Relaxed surfaces of CsPTh2As2 (P63mc)

Miller indices refer to the conventional cell with roughly a = 4.3 Å, c = 23.8 Å. A slab's termination, or an adsorbate's site, needn't be the most stable one. Unless it was free, the lattice is the bulk crystal's, which may come from another functional.

A (0001) slab (8 As, 4 Cs, 4 P and 8 Th atoms), relaxed in r2SCAN+rVV10 with the first 14 atoms held:
24
Lattice="4.3207 0 0 0 7.4838 0 0 0 40.0712" pbc="T T F"
As 0 0 14.058
As 2.16 3.742 14.058
Th 2.16 1.247 15.903
Th 0 4.989 15.903
As 0 2.495 17.36
As 2.16 6.236 17.36
Cs 0 0 20.036
Cs 2.16 3.742 20.036
P 0 2.495 22.717
P 2.16 6.236 22.717
Th 2.16 1.247 24.04
Th 0 4.989 24.04
As 0 0 25.903
As 2.16 3.742 25.903
Cs 0 7.461 8.521
P 2.16 1.228 10.854
P 0 5.008 10.886
Th 0 2.515 12.168
Th 2.16 6.218 12.223
Th 0 2.477 27.738
Th 2.16 6.252 27.767
As 2.16 1.25 29.2
As 0 4.984 29.21
Cs 2.16 3.737 31.571

A (10-10) slab (12 As, 6 Cs, 6 P and 12 Th atoms), relaxed in r2SCAN+rVV10 with the first 20 atoms held:
36
Lattice="4.3207 0 0 0 23.6912 0 0 0 31.3475" pbc="T T F"
P 0 2.682 13.179
Th 0 7.714 13.179
Th 0 15.852 13.179
As 0 21.017 13.179
Th 2.16 4.006 14.426
As 2.16 9.172 14.426
P 2.16 14.528 14.426
Th 2.16 19.559 14.426
Cs 0 0.001 15.674
As 0 5.869 15.674
Cs 0 11.847 15.674
As 0 17.714 15.674
P 2.16 2.682 16.921
Th 2.16 7.714 16.921
Th 2.16 15.852 16.921
As 2.16 21.017 16.921
Th 0 4.006 18.168
As 0 9.172 18.168
P 0 14.528 18.168
Th 0 19.559 18.168
Cs 0 0.022 8.165
As 2.16 20.934 9.473
P 2.16 2.727 9.594
Th 0 3.968 10.727
Th 0 19.612 10.696
Cs 2.16 -0.001 11.915
As 2.16 6.001 12.015
As 2.16 17.588 12.002
As 2.16 5.743 19.346
As 2.16 17.847 19.332
Cs 2.16 11.845 19.433
Th 0 15.814 20.621
Th 0 7.767 20.651
P 2.16 14.573 21.753
As 2.16 9.089 21.875
Cs 0 11.868 23.182

A (0001) slab (4 As, 2 Cs, 2 P and 4 Th atoms), relaxed in r2SCAN+rVV10 with the first 6 atoms held:
12
Lattice="4.3207 0 0 -2.1604 3.7419 0 0 0 37.3899" pbc="T T F"
Th 0 2.495 13.221
As 2.16 1.247 14.679
Cs 0 0 17.354
P 2.16 1.247 20.036
Th 0 2.495 21.359
As 0 0 23.222
P 0 2.495 8.339
Th 2.16 1.247 9.52
As 0 0 11.449
Th 2.16 1.247 24.998
As 0 2.495 26.548
Cs 0 0 28.953

A (10-11) slab (12 As, 6 Cs, 6 P and 12 Th atoms), relaxed in r2SCAN+rVV10 with the first 21 atoms held:
36
Lattice="4.3207 0 0 2.1604 23.9849 0 0 0 31.3619" pbc="T T F"
Th 4.321 6.841 12.671
As 2.16 16.914 12.999
Th 2.16 2.984 13.325
Th 4.321 14.879 13.941
Cs 2.16 22.818 13.932
As 2.16 8.086 14.13
As 4.321 19.981 14.746
As 4.321 4.629 14.847
P 2.16 13.377 14.966
P 2.16 1.287 15.582
Cs 4.321 10.534 15.78
Th 2.16 18.347 15.751
Th 2.16 6.257 16.367
As 4.321 16.33 16.695
Th 4.321 2.4 17.021
Th 2.16 14.295 17.637
Cs 4.321 22.235 17.628
As 4.321 7.503 17.827
As 2.16 19.398 18.443
As 2.16 4.045 18.543
P 4.321 12.793 18.662
P 2.16 2.643 8.467
Th 4.321 3.542 9.762
Cs 4.321 23.348 9.814
As 2.16 20.536 11.084
As 2.16 5.34 11.321
P 4.321 1.807 11.989
Th 4.321 19.029 12.048
Th 4.321 17.618 19.293
Cs 2.16 9.941 19.494
Th 4.321 5.781 20.097
As 2.16 15.842 20.303
Th 4.321 13.666 21.29
As 2.16 6.903 21.517
P 2.16 12.276 22.219
Cs 4.321 9.394 23.242

A (10-12) slab (12 As, 6 Cs, 6 P and 12 Th atoms), relaxed in r2SCAN+rVV10 with the first 18 atoms held:
36
Lattice="4.3207 0 0 0 24.8451 0 0 0 30.2283" pbc="T T F"
P 0 13.102 12.947
Th 2.16 1.941 13.346
Th 0 5.853 13.274
Cs 2.16 10.169 13.329
Cs 0 22.592 13.329
As 2.16 19.665 13.713
Th 0 17.899 14.463
As 2.16 6.867 14.902
As 0 3.342 15.097
As 2.16 15.764 15.097
P 2.16 24.773 15.326
Th 0 13.613 15.725
P 2.16 11.975 16.516
Th 2.16 4.725 16.842
Th 0 0.814 16.914
Cs 0 9.042 16.897
Cs 2.16 21.465 16.897
As 0 18.538 17.281
P 2.16 2.327 8.491
Cs 2.16 23.712 9.365
Th 0 3.032 9.901
As 0 20.693 10.178
Th 2.16 19.072 10.919
As 0 16.783 11.612
As 2.16 4.616 11.692
P 0 0.988 11.84
Th 2.16 14.849 12.345
Th 2.16 16.657 17.869
As 0 5.774 18.435
As 2.16 2.07 18.52
As 0 14.747 18.584
Th 2.16 12.437 19.251
P 0 10.922 19.931
Th 0 3.602 20.341
Cs 2.16 7.886 20.844
As 2.16 4.33 21.89
